Relaxed surfaces of Y4Cu33 (P-3m1)

Miller indices refer to the conventional cell with roughly a = 5.0 Å, c = 22.8 Å. A slab's termination, or an adsorbate's site, needn't be the most stable one. Unless it was free, the lattice is the bulk crystal's, which may come from another functional.

A (0001) slab (33 Cu and 4 Y atoms), relaxed in r2SCAN with the first 21 atoms held:
37
Lattice="5.0097 0 0 -2.5049 4.3386 0 0 0 36.3579" pbc="T T F"
Cu 1.259 0.727 6.539
Cu 3.75 0.727 6.539
Cu 0 2.892 6.485
Cu 2.505 2.884 6.539
Cu 0 1.475 8.552
Cu -1.228 3.601 8.552
Cu 1.228 3.601 8.552
Cu 2.505 1.446 8.664
Cu 0 0 10.427
Cu -1.248 2.172 10.764
Cu 1.248 2.172 10.764
Cu 0 4.333 10.764
Cu 2.505 1.446 12.824
Cu 0 2.892 12.827
Y 0 0 13.111
Cu 2.505 0 14.89
Cu 1.253 2.169 14.89
Cu 3.757 2.169 14.89
Cu 2.505 1.446 16.914
Cu 0 2.892 16.914
Y 0 0 16.967
Cu 2.505 0 18.932
Cu -1.252 2.169 18.932
Cu 1.252 2.169 18.932
Cu 2.505 1.446 20.941
Cu 0 2.892 20.942
Y 0 0 20.98
Cu 2.505 0 22.96
Cu -1.253 2.169 22.96
Cu 1.253 2.169 22.96
Y 0 0 25.017
Cu 2.505 1.446 24.965
Cu 0 2.892 24.965
Cu 2.505 0 26.994
Cu -1.252 2.169 26.994
Cu 1.252 2.169 26.994
Cu 0 0 27.696

A (0001) slab with H added as an adsorbate (99 Cu, 1 H and 12 Y atoms), relaxed in r2SCAN with the first 57 atoms held:
112
Lattice="0 8.6771 0 -7.5146 4.3386 0 0 0 36.3579" pbc="T T F"
Cu 0 0 6.14
Cu -2.505 4.339 6.14
Cu -5.01 8.677 6.14
Cu -3.757 2.169 6.831
Cu -1.253 2.169 6.831
Cu -5.01 4.339 6.831
Cu 0 4.339 6.831
Cu -6.262 6.508 6.831
Cu -3.757 6.508 6.831
Cu -1.252 6.508 6.831
Cu -2.505 8.677 6.831
Cu -6.262 10.846 6.831
Y 0 0 8.823
Y -2.505 4.339 8.823
Y -5.01 8.677 8.823
Cu -2.505 1.446 8.859
Cu -5.01 2.892 8.858
Cu 0 2.892 8.858
Cu -5.01 5.785 8.859
Cu 0 5.785 8.859
Cu -2.505 7.231 8.858
Cu -3.758 2.17 10.863
Cu -1.252 2.17 10.863
Cu -5.01 4.338 10.863
Cu 0 4.338 10.863
Cu -6.263 6.508 10.863
Cu -3.757 6.508 10.863
Cu -1.253 6.508 10.863
Cu -2.505 8.677 10.863
Cu -6.262 10.847 10.863
Y 0 0 12.94
Cu -2.505 1.446 12.887
Cu -5.01 2.892 12.887
Cu 0 2.892 12.887
Y -2.505 4.339 12.94
Cu -5.01 5.785 12.887
Cu 0 5.785 12.887
Cu -2.505 7.231 12.887
Y -5.01 8.677 12.94
Cu -3.757 2.169 14.915
Cu -1.252 2.169 14.915
Cu -5.01 4.339 14.915
Cu 0 4.339 14.915
Cu -6.262 6.508 14.915
Cu -3.757 6.508 14.915
Cu -1.252 6.508 14.915
Cu -2.505 8.677 14.915
Cu -6.262 10.846 14.915
Y 0 0 16.891
Cu -2.505 1.446 16.944
Cu -5.01 2.892 16.944
Cu 0 2.892 16.944
Y -2.505 4.339 16.891
Cu -5.01 5.785 16.944
Cu 0 5.785 16.944
Cu -2.505 7.231 16.944
Y -5.01 8.677 16.891
Cu -3.757 2.169 18.956
Cu -1.25 2.169 18.962
Cu -5.01 4.341 18.962
Cu 0 4.339 18.961
Cu -6.26 6.509 18.963
Cu -3.757 6.508 18.961
Cu -1.252 6.505 18.963
Cu -2.503 8.675 18.962
Cu -6.265 10.845 18.962
Y -7.514 4.338 20.727
Y -2.507 4.338 20.727
Y -5.01 8.68 20.727
Cu -2.505 1.446 21.02
Cu -5.008 2.891 21.017
Cu -5.007 5.791 21.031
Cu -0.004 5.779 21.031
Cu -7.509 7.235 21.026
Cu -2.505 7.224 21.026
Cu -3.758 2.17 23.068
Cu -1.242 2.166 23.071
Cu -5.006 4.333 23.074
Cu -6.263 6.507 23.09
Cu -3.748 6.51 23.095
Cu -1.252 6.509 23.09
Cu -7.512 8.668 23.095
Cu -2.497 8.67 23.071
Cu -6.255 10.846 23.074
Cu -7.501 4.331 23.412
Cu -2.492 4.334 23.399
Cu -5 8.668 23.399
Cu -2.511 1.45 25.168
Cu -5.016 5.787 25.181
Cu -0.005 5.789 25.181
Cu -0.009 1.479 25.285
Cu -6.231 3.597 25.316
Cu -3.785 3.605 25.276
Cu -1.253 3.597 25.319
Cu -2.512 5.818 25.282
Cu -6.294 7.944 25.282
Cu -1.285 7.945 25.285
Cu -3.742 7.964 25.319
Cu -5.014 10.153 25.276
Cu -1.25 0.722 27.29
Cu -6.258 5.071 27.304
Cu -3.773 5.091 27.287
Cu -1.26 5.072 27.305
Cu -5.022 7.232 27.305
Cu -0.006 7.223 27.304
Cu -6.295 9.399 27.287
Cu -5.013 2.895 27.406
Cu -2.513 2.89 27.358
Cu -0.007 2.892 27.357
Cu -2.508 7.237 27.357
Cu -3.759 9.409 27.358
H -3.738 2.158 28.322

A (0001) slab with H added as an adsorbate (99 Cu, 1 H and 12 Y atoms), relaxed in r2SCAN with the first 57 atoms held:
112
Lattice="0 8.6771 0 -7.5146 4.3386 0 0 0 36.3579" pbc="T T F"
Cu 0 0 6.14
Cu -2.505 4.339 6.14
Cu -5.01 8.677 6.14
Cu -3.757 2.169 6.831
Cu -1.253 2.169 6.831
Cu -5.01 4.339 6.831
Cu 0 4.339 6.831
Cu -6.262 6.508 6.831
Cu -3.757 6.508 6.831
Cu -1.252 6.508 6.831
Cu -2.505 8.677 6.831
Cu -6.262 10.846 6.831
Y 0 0 8.823
Y -2.505 4.339 8.823
Y -5.01 8.677 8.823
Cu -2.505 1.446 8.859
Cu -5.01 2.892 8.858
Cu 0 2.892 8.858
Cu -5.01 5.785 8.859
Cu 0 5.785 8.859
Cu -2.505 7.231 8.858
Cu -3.758 2.17 10.863
Cu -1.252 2.17 10.863
Cu -5.01 4.338 10.863
Cu 0 4.338 10.863
Cu -6.263 6.508 10.863
Cu -3.757 6.508 10.863
Cu -1.253 6.508 10.863
Cu -2.505 8.677 10.863
Cu -6.262 10.847 10.863
Y 0 0 12.94
Cu -2.505 1.446 12.887
Cu -5.01 2.892 12.887
Cu 0 2.892 12.887
Y -2.505 4.339 12.94
Cu -5.01 5.785 12.887
Cu 0 5.785 12.887
Cu -2.505 7.231 12.887
Y -5.01 8.677 12.94
Cu -3.757 2.169 14.915
Cu -1.252 2.169 14.915
Cu -5.01 4.339 14.915
Cu 0 4.339 14.915
Cu -6.262 6.508 14.915
Cu -3.757 6.508 14.915
Cu -1.252 6.508 14.915
Cu -2.505 8.677 14.915
Cu -6.262 10.846 14.915
Y 0 0 16.891
Cu -2.505 1.446 16.944
Cu -5.01 2.892 16.944
Cu 0 2.892 16.944
Y -2.505 4.339 16.891
Cu -5.01 5.785 16.944
Cu 0 5.785 16.944
Cu -2.505 7.231 16.944
Y -5.01 8.677 16.891
Cu -1.255 2.17 18.963
Cu -5.009 4.337 18.958
Cu -0.001 4.342 18.963
Cu -6.263 6.509 18.958
Cu -3.755 6.509 18.958
Cu -1.248 6.509 18.963
Cu -2.501 8.68 18.963
Cu -6.262 10.843 18.963
Cu -3.755 10.844 18.963
Y -7.509 4.341 20.732
Y -2.506 4.341 20.732
Y -5.008 8.675 20.732
Cu -2.501 1.448 21.035
Cu -0.005 2.898 21.02
Cu -5.007 5.786 21.014
Cu -2.495 7.237 21.02
Cu -7.511 10.125 21.035
Cu -5.007 11.562 21.02
Cu -3.754 2.179 23.088
Cu -1.239 2.174 23.089
Cu -5.002 4.335 23.063
Cu -6.262 6.517 23.063
Cu -3.744 6.515 23.063
Cu -1.252 6.514 23.087
Cu -7.504 8.675 23.088
Cu -2.499 8.675 23.087
Cu -6.251 10.855 23.089
Cu -7.506 4.343 23.408
Cu -2.496 4.343 23.408
Cu -5.001 8.683 23.408
Cu -5.002 5.789 25.138
Cu -2.497 1.45 25.174
Cu -7.507 10.128 25.174
Cu -6.228 3.621 25.306
Cu -3.775 3.621 25.304
Cu -1.215 3.603 25.288
Cu -7.493 5.812 25.306
Cu -2.511 5.812 25.305
Cu -6.267 7.936 25.304
Cu -3.737 7.935 25.305
Cu -1.274 7.942 25.287
Cu -5.002 10.162 25.288
Cu -1.249 0.735 27.299
Cu -2.5 2.889 27.298
Cu -1.24 5.073 27.298
Cu -6.263 9.406 27.298
Cu -3.741 9.405 27.298
Cu -7.502 11.567 27.299
Cu -0.012 2.909 27.357
Cu -6.24 5.075 27.352
Cu -3.762 5.073 27.357
Cu -5.002 7.221 27.357
Cu -2.476 7.248 27.357
Cu -5.001 11.55 27.357
H -5.005 5.788 28.329

A (0001) slab (99 Cu and 12 Y atoms), relaxed in r2SCAN with the first 57 atoms held:
111
Lattice="0 8.6771 0 -7.5146 4.3386 0 0 0 36.3579" pbc="T T F"
Cu 0 0 6.14
Cu -2.505 4.339 6.14
Cu -5.01 8.677 6.14
Cu -3.757 2.169 6.831
Cu -1.253 2.169 6.831
Cu -5.01 4.339 6.831
Cu 0 4.339 6.831
Cu -6.262 6.508 6.831
Cu -3.757 6.508 6.831
Cu -1.252 6.508 6.831
Cu -2.505 8.677 6.831
Cu -6.262 10.846 6.831
Y 0 0 8.823
Y -2.505 4.339 8.823
Y -5.01 8.677 8.823
Cu -2.505 1.446 8.859
Cu -5.01 2.892 8.858
Cu 0 2.892 8.858
Cu -5.01 5.785 8.859
Cu 0 5.785 8.859
Cu -2.505 7.231 8.858
Cu -3.758 2.17 10.863
Cu -1.252 2.17 10.863
Cu -5.01 4.338 10.863
Cu 0 4.338 10.863
Cu -6.263 6.508 10.863
Cu -3.757 6.508 10.863
Cu -1.253 6.508 10.863
Cu -2.505 8.677 10.863
Cu -6.262 10.847 10.863
Y 0 0 12.94
Cu -2.505 1.446 12.887
Cu -5.01 2.892 12.887
Cu 0 2.892 12.887
Y -2.505 4.339 12.94
Cu -5.01 5.785 12.887
Cu 0 5.785 12.887
Cu -2.505 7.231 12.887
Y -5.01 8.677 12.94
Cu -3.757 2.169 14.915
Cu -1.252 2.169 14.915
Cu -5.01 4.339 14.915
Cu 0 4.339 14.915
Cu -6.262 6.508 14.915
Cu -3.757 6.508 14.915
Cu -1.252 6.508 14.915
Cu -2.505 8.677 14.915
Cu -6.262 10.846 14.915
Y 0 0 16.891
Cu -2.505 1.446 16.944
Cu -5.01 2.892 16.944
Cu 0 2.892 16.944
Y -2.505 4.339 16.891
Cu -5.01 5.785 16.944
Cu 0 5.785 16.944
Cu -2.505 7.231 16.944
Y -5.01 8.677 16.891
Cu -3.756 2.17 18.96
Cu -1.252 2.17 18.96
Cu -5.009 4.339 18.96
Cu -6.261 6.508 18.96
Cu -3.757 6.508 18.96
Cu -1.252 6.508 18.96
Cu -7.513 8.678 18.96
Cu -2.505 8.678 18.96
Cu -6.262 10.847 18.96
Y -7.513 4.339 20.723
Y -2.504 4.339 20.724
Y -5.008 8.678 20.724
Cu -2.503 1.447 21.026
Cu -5.008 2.894 21.023
Cu -5.008 5.786 21.026
Cu -7.513 7.232 21.023
Cu -2.504 7.232 21.023
Cu -7.513 10.124 21.026
Cu -3.757 2.174 23.08
Cu -1.245 2.173 23.08
Cu -5.005 4.337 23.081
Cu -6.262 6.513 23.081
Cu -3.75 6.512 23.081
Cu -1.252 6.512 23.08
Cu -7.51 8.675 23.08
Cu -2.501 8.675 23.08
Cu -6.255 10.851 23.08
Cu -7.51 4.341 23.396
Cu -2.5 4.341 23.396
Cu -5.005 8.68 23.396
Cu -2.5 1.449 25.183
Cu -5.005 5.787 25.187
Cu -7.51 10.126 25.183
Cu -6.234 3.605 25.284
Cu -3.776 3.605 25.284
Cu -1.224 3.605 25.285
Cu -7.51 5.814 25.284
Cu -2.5 5.815 25.285
Cu -6.281 7.943 25.284
Cu -3.729 7.943 25.285
Cu -1.271 7.943 25.285
Cu -5.005 10.153 25.285
Cu -1.255 0.73 27.302
Cu -2.5 2.887 27.302
Cu -6.25 5.068 27.299
Cu -3.76 5.068 27.298
Cu -1.241 5.068 27.302
Cu -5.005 7.225 27.298
Cu -6.264 9.407 27.302
Cu -3.746 9.407 27.302
Cu -7.51 11.564 27.302
Cu -5.005 2.896 27.353
Cu -7.509 7.233 27.353
Cu -2.501 7.233 27.353

A (0001) slab with S added as an adsorbate (99 Cu, 1 S and 12 Y atoms), relaxed in r2SCAN with the first 57 atoms held:
112
Lattice="0 8.6771 0 -7.5146 4.3386 0 0 0 36.3579" pbc="T T F"
Cu 0 0 6.14
Cu -2.505 4.339 6.14
Cu -5.01 8.677 6.14
Cu -3.757 2.169 6.831
Cu -1.253 2.169 6.831
Cu -5.01 4.339 6.831
Cu 0 4.339 6.831
Cu -6.262 6.508 6.831
Cu -3.757 6.508 6.831
Cu -1.252 6.508 6.831
Cu -2.505 8.677 6.831
Cu -6.262 10.846 6.831
Y 0 0 8.823
Y -2.505 4.339 8.823
Y -5.01 8.677 8.823
Cu -2.505 1.446 8.859
Cu -5.01 2.892 8.858
Cu 0 2.892 8.858
Cu -5.01 5.785 8.859
Cu 0 5.785 8.859
Cu -2.505 7.231 8.858
Cu -3.758 2.17 10.863
Cu -1.252 2.17 10.863
Cu -5.01 4.338 10.863
Cu 0 4.338 10.863
Cu -6.263 6.508 10.863
Cu -3.757 6.508 10.863
Cu -1.253 6.508 10.863
Cu -2.505 8.677 10.863
Cu -6.262 10.847 10.863
Y 0 0 12.94
Cu -2.505 1.446 12.887
Cu -5.01 2.892 12.887
Cu 0 2.892 12.887
Y -2.505 4.339 12.94
Cu -5.01 5.785 12.887
Cu 0 5.785 12.887
Cu -2.505 7.231 12.887
Y -5.01 8.677 12.94
Cu -3.757 2.169 14.915
Cu -1.252 2.169 14.915
Cu -5.01 4.339 14.915
Cu 0 4.339 14.915
Cu -6.262 6.508 14.915
Cu -3.757 6.508 14.915
Cu -1.252 6.508 14.915
Cu -2.505 8.677 14.915
Cu -6.262 10.846 14.915
Y 0 0 16.891
Cu -2.505 1.446 16.944
Cu -5.01 2.892 16.944
Cu 0 2.892 16.944
Y -2.505 4.339 16.891
Cu -5.01 5.785 16.944
Cu 0 5.785 16.944
Cu -2.505 7.231 16.944
Y -5.01 8.677 16.891
Cu -3.757 2.169 18.96
Cu -1.252 2.169 18.96
Cu -5.008 4.338 18.962
Cu -0.002 4.338 18.962
Cu -6.263 6.506 18.962
Cu -3.758 6.51 18.962
Cu -1.252 6.51 18.962
Cu -2.505 8.677 18.96
Cu -6.261 10.845 18.962
Y 0.001 0 20.738
Y -2.505 4.339 20.738
Y -5.01 8.677 20.738
Cu -2.505 1.446 21.025
Cu -5.009 2.892 21.026
Cu -0.001 2.892 21.026
Cu -5.01 5.785 21.021
Cu 0 5.785 21.021
Cu -2.505 7.232 21.026
Cu -3.759 2.17 23.086
Cu -1.251 2.17 23.086
Cu -5.008 4.334 23.083
Cu -0.002 4.334 23.083
Cu -6.267 6.508 23.083
Cu -3.755 6.511 23.083
Cu -1.255 6.511 23.083
Cu -2.505 8.675 23.086
Cu -6.258 10.847 23.083
Cu -7.512 4.337 23.412
Cu -2.505 4.342 23.412
Cu -5.013 8.675 23.412
Cu -2.505 1.446 25.216
Cu -5.01 5.785 25.163
Cu 0 5.785 25.163
Cu -0.012 1.462 25.308
Cu -6.221 3.592 25.288
Cu -3.765 3.597 25.308
Cu -1.245 3.597 25.308
Cu -2.505 5.832 25.288
Cu -6.303 7.931 25.288
Cu -3.737 7.957 25.308
Cu -1.272 7.957 25.308
Cu -4.997 10.139 25.308
Cu -6.232 5.055 27.29
Cu -3.766 5.091 27.29
Cu -1.243 5.091 27.29
Cu -5.03 7.208 27.29
Cu -6.292 9.393 27.29
Cu -7.494 11.547 27.29
Cu -1.201 0.693 27.39
Cu -5.02 2.898 27.37
Cu -2.505 2.952 27.39
Cu -7.504 7.237 27.37
Cu -2.505 7.219 27.37
Cu -3.809 9.37 27.39
S -2.505 1.446 29.01

A (0001) slab with S added as an adsorbate (99 Cu, 1 S and 12 Y atoms), relaxed in r2SCAN with the first 57 atoms held:
112
Lattice="0 8.6771 0 -7.5146 4.3386 0 0 0 36.3579" pbc="T T F"
Cu 0 0 6.14
Cu -2.505 4.339 6.14
Cu -5.01 8.677 6.14
Cu -3.757 2.169 6.831
Cu -1.253 2.169 6.831
Cu -5.01 4.339 6.831
Cu 0 4.339 6.831
Cu -6.262 6.508 6.831
Cu -3.757 6.508 6.831
Cu -1.252 6.508 6.831
Cu -2.505 8.677 6.831
Cu -6.262 10.846 6.831
Y 0 0 8.823
Y -2.505 4.339 8.823
Y -5.01 8.677 8.823
Cu -2.505 1.446 8.859
Cu -5.01 2.892 8.858
Cu 0 2.892 8.858
Cu -5.01 5.785 8.859
Cu 0 5.785 8.859
Cu -2.505 7.231 8.858
Cu -3.758 2.17 10.863
Cu -1.252 2.17 10.863
Cu -5.01 4.338 10.863
Cu 0 4.338 10.863
Cu -6.263 6.508 10.863
Cu -3.757 6.508 10.863
Cu -1.253 6.508 10.863
Cu -2.505 8.677 10.863
Cu -6.262 10.847 10.863
Y 0 0 12.94
Cu -2.505 1.446 12.887
Cu -5.01 2.892 12.887
Cu 0 2.892 12.887
Y -2.505 4.339 12.94
Cu -5.01 5.785 12.887
Cu 0 5.785 12.887
Cu -2.505 7.231 12.887
Y -5.01 8.677 12.94
Cu -3.757 2.169 14.915
Cu -1.252 2.169 14.915
Cu -5.01 4.339 14.915
Cu 0 4.339 14.915
Cu -6.262 6.508 14.915
Cu -3.757 6.508 14.915
Cu -1.252 6.508 14.915
Cu -2.505 8.677 14.915
Cu -6.262 10.846 14.915
Y 0 0 16.891
Cu -2.505 1.446 16.944
Cu -5.01 2.892 16.944
Cu 0 2.892 16.944
Y -2.505 4.339 16.891
Cu -5.01 5.785 16.944
Cu 0 5.785 16.944
Cu -2.505 7.231 16.944
Y -5.01 8.677 16.891
Cu -3.756 2.169 18.964
Cu -1.252 2.169 18.961
Cu -5.011 4.338 18.961
Cu 0 4.34 18.964
Cu -6.263 6.507 18.961
Cu -3.758 6.507 18.964
Cu -1.252 6.509 18.961
Cu -2.504 8.677 18.961
Cu -6.263 10.847 18.961
Y 0 0 20.721
Y -2.505 4.339 20.712
Y -5.01 8.677 20.712
Cu -2.51 1.449 21.028
Cu -5.001 2.887 21.027
Cu 0 2.903 21.027
Cu -5.005 5.787 21.028
Cu 0 5.779 21.028
Cu -2.514 7.226 21.027
Cu -3.758 2.169 23.096
Cu -1.249 2.172 23.076
Cu -5.009 4.335 23.076
Cu 0 4.338 23.096
Cu -6.265 6.51 23.076
Cu -3.757 6.508 23.096
Cu -1.256 6.509 23.076
Cu -2.505 8.673 23.076
Cu -6.259 10.848 23.076
Cu 0 0 23.394
Cu -2.505 4.339 23.4
Cu -5.01 8.677 23.4
Cu -2.491 1.438 25.204
Cu -5.023 5.777 25.204
Cu 0 5.8 25.204
Cu 0 1.461 25.295
Cu -6.25 3.608 25.295
Cu -3.794 3.606 25.275
Cu -1.225 3.589 25.275
Cu -2.495 5.822 25.275
Cu -6.289 7.927 25.275
Cu -3.721 7.944 25.275
Cu -1.265 7.947 25.295
Cu -5.02 10.16 25.275
Cu -5 2.887 27.348
Cu -2.525 2.903 27.283
Cu 0 2.903 27.348
Cu -1.252 5.039 27.283
Cu -3.738 5.074 27.283
Cu -4.989 7.242 27.283
Cu -2.514 7.226 27.348
Cu -6.263 9.377 27.283
Cu -3.777 9.412 27.283
Cu -1.32 0.762 27.359
Cu -6.194 5.101 27.359
Cu 0 7.153 27.359
S 0 0 28.966

A (0001) slab with S added as an adsorbate (99 Cu, 1 S and 12 Y atoms), relaxed in r2SCAN with the first 63 atoms held:
112
Lattice="0 8.6771 0 -7.5146 4.3386 0 0 0 36.3579" pbc="T T F"
Cu -1.259 0.727 6.539
Cu -5.01 2.892 6.485
Cu -2.505 2.884 6.539
Cu 0 2.892 6.485
Cu -6.255 5.066 6.539
Cu -3.764 5.066 6.539
Cu -1.246 5.066 6.539
Cu -5.01 7.223 6.539
Cu -2.505 7.231 6.485
Cu 0 7.223 6.539
Cu -6.269 9.404 6.539
Cu -3.75 9.404 6.539
Cu 0 1.475 8.552
Cu -6.237 3.601 8.552
Cu -3.782 3.601 8.552
Cu -1.228 3.601 8.552
Cu -2.505 5.813 8.552
Cu -6.287 7.94 8.552
Cu -3.733 7.94 8.552
Cu -1.277 7.94 8.552
Cu -5.01 10.152 8.552
Cu -2.505 1.446 8.664
Cu -5.01 5.785 8.664
Cu 0 5.785 8.664
Cu 0 0 10.427
Cu -2.505 4.339 10.427
Cu -5.01 8.677 10.427
Cu -3.762 2.172 10.764
Cu -1.248 2.172 10.764
Cu -5.01 4.333 10.764
Cu 0 4.333 10.764
Cu -6.267 6.511 10.764
Cu -3.753 6.511 10.764
Cu -1.257 6.511 10.764
Cu -2.505 8.672 10.764
Cu -6.257 10.849 10.764
Cu -2.505 1.446 12.824
Cu -5.01 2.892 12.827
Cu 0 2.892 12.827
Cu -5.01 5.785 12.824
Cu 0 5.785 12.824
Cu -2.505 7.231 12.827
Y 0 0 13.111
Y -2.505 4.339 13.111
Y -5.01 8.677 13.111
Cu -3.757 2.169 14.89
Cu -1.253 2.169 14.89
Cu -5.01 4.339 14.89
Cu 0 4.339 14.89
Cu -6.262 6.508 14.89
Cu -3.758 6.508 14.89
Cu -1.252 6.508 14.89
Cu -2.505 8.678 14.89
Cu -6.263 10.846 14.89
Cu -2.505 1.446 16.914
Cu -5.01 2.892 16.914
Cu 0 2.892 16.914
Cu -5.01 5.785 16.914
Cu 0 5.785 16.914
Cu -2.505 7.231 16.914
Y 0 0 16.967
Y -2.505 4.339 16.967
Y -5.01 8.677 16.967
Cu -1.255 2.168 18.929
Cu -5.008 4.335 18.931
Cu -0.005 4.34 18.926
Cu -6.263 6.503 18.926
Cu -3.758 6.508 18.931
Cu -1.255 6.511 18.931
Cu -2.509 8.675 18.927
Cu -6.262 10.846 18.931
Cu -3.761 10.844 18.927
Cu -5.009 5.782 20.934
Cu -0.002 5.787 20.934
Cu -7.512 7.232 20.923
Cu -2.51 7.234 20.941
Cu -2.514 10.118 20.928
Cu -5.01 11.563 20.941
Y 0 0.001 20.977
Y -2.504 4.338 20.977
Y -5.013 8.675 20.991
Cu -1.251 2.17 22.932
Cu -0.008 4.328 22.942
Cu -6.276 6.506 22.942
Cu -3.749 2.167 22.956
Cu -5.017 4.336 22.951
Cu -3.773 6.51 22.954
Cu -1.258 6.503 22.951
Cu -2.503 8.685 22.956
Cu -6.268 10.831 22.954
Cu -2.519 7.251 24.937
Cu -4.999 11.547 24.937
Cu -2.463 1.47 24.956
Y -2.512 4.367 24.967
Cu -0.001 5.727 24.96
Cu -5.06 5.813 24.96
Cu -7.502 7.238 24.973
Y -4.997 8.684 25.048
Y -7.494 12.995 24.967
Cu -4.985 4.319 26.946
Cu -1.257 6.539 26.946
Cu -3.744 2.165 26.98
Cu -1.249 2.171 26.99
Cu -3.731 6.491 26.957
Cu -2.502 8.69 26.98
Cu -6.264 10.878 26.957
Cu -0.063 4.391 27.057
Cu -6.248 6.427 27.057
Cu -2.547 4.344 27.666
Cu -0.017 8.638 27.666
Cu -4.858 8.765 27.835
S -6.555 7.785 28.794
